Relaxed structures: MgGa2Se2Te2

In MgGa2Se2Te2, a fraction x of the Ga atoms was replaced by Al. Every composition used one cell of 7 atoms with 2 of these sites, and the atoms and the lattice relaxed.

MgGa2Se2Te2 (C2), relaxed in HSE06 (VASP):
{"group": "C2", "cell": {"a": 8.342, "b": 11.247, "c": 5.928, "beta": 133.04}, "sites": [["Ga", "2a", 0, 0.5089, 0], ["Ga", "2b", 0, 0.2696, 0.5], ["Mg", "2a", 0, 0.9994, 0], ["Se", "4c", 0.2273, 0.3787, 0.9861], ["Te", "4c", 0.2251, 0.6485, 0.4841]]}

MgGa2Se2Te2 (C2), relaxed in LDA (VASP):
{"group": "C2", "cell": {"a": 8.198, "b": 11.01, "c": 5.808, "beta": 133.06}, "sites": [["Ga", "2a", 0, 0.5096, 0], ["Ga", "2b", 0, 0.2689, 0.5], ["Mg", "2a", 0, 0.9986, 0], ["Se", "4c", 0.2333, 0.3751, 0.9999], ["Te", "4c", 0.2179, 0.6526, 0.4855]]}

MgAlGaSe2Te2 (C2), relaxed in PBEsol (GPAW):
{"group": "C2", "cell": {"a": 8.282, "b": 11.146, "c": 5.891, "beta": 133.1}, "sites": [["Al", "2a", 0, 0.5069, 0], ["Ga", "2b", 0, 0.2682, 0.5], ["Mg", "2a", 0, 0.0008, 0], ["Se", "4c", 0.2316, 0.3775, 0.9953], ["Te", "4c", 0.2187, 0.6507, 0.482]]}

MgAlGaSe2Te2 (C2), relaxed in r2SCAN (VASP):
{"group": "C2", "cell": {"a": 8.368, "b": 11.218, "c": 5.957, "beta": 133.12}, "sites": [["Al", "2a", 0, 0.5061, 0], ["Ga", "2b", 0, 0.2691, 0.5], ["Mg", "2a", 0, 0.0006, 0], ["Se", "4c", 0.2253, 0.3808, 0.9827], ["Te", "4c", 0.2252, 0.6474, 0.481]]}

MgAlGaSe2Te2 (C2), relaxed in LDA (VASP):
{"group": "C2", "cell": {"a": 8.206, "b": 11.041, "c": 5.835, "beta": 133.11}, "sites": [["Al", "2a", 0, 0.5068, 0], ["Ga", "2b", 0, 0.2685, 0.5], ["Mg", "2a", 0, 0.0005, 0], ["Se", "4c", 0.2322, 0.3767, 0.9956], ["Te", "4c", 0.2185, 0.6515, 0.4835]]}

MgAl2Se2Te2 (C2), relaxed in LDA (VASP):
{"group": "C2", "cell": {"a": 8.245, "b": 10.989, "c": 5.855, "beta": 133.17}, "sites": [["Al", "2a", 0, 0.5068, 0], ["Al", "2b", 0, 0.2709, 0.5], ["Mg", "2a", 0, 0.0001, 0], ["Se", "4c", 0.2308, 0.3761, 0.9933], ["Te", "4c", 0.2203, 0.6511, 0.4832]]}
